Relaxed structures from a DFT study of the gas-phase silylation CoCl2 + SiH4 → Co(SiH3)Cl + HCl

They can include metastable forms and fragments. Learned potentials proposed many of the starting structures.

A free molecule (1 Cl, 1 Co, 3 H and 1 Si atoms, quartet), relaxed in ωB97X-D3(BJ):
6
pbc="F F F"
Co -0.104 -1.06 1.085
Cl -0.257 -2.562 2.619
Si 0.061 0.615 -0.629
H -0.899 0.367 -1.744
H -0.227 1.98 -0.1
H 1.426 0.659 -1.23

The reactants' complex (2 Cl, 1 Co, 4 H and 1 Si atoms, quartet), relaxed in ωB97X-D3(BJ):
8
pbc="F F F"
Co 1.042 -0.771 0.717
Cl -0.191 -2.309 1.581
Cl 2.755 0.417 0.181
Si -0.761 0.562 -0.524
H -0.445 1.759 -1.324
H -0.264 0.755 0.891
H 0.053 -0.609 -1.026
H -2.188 0.196 -0.497
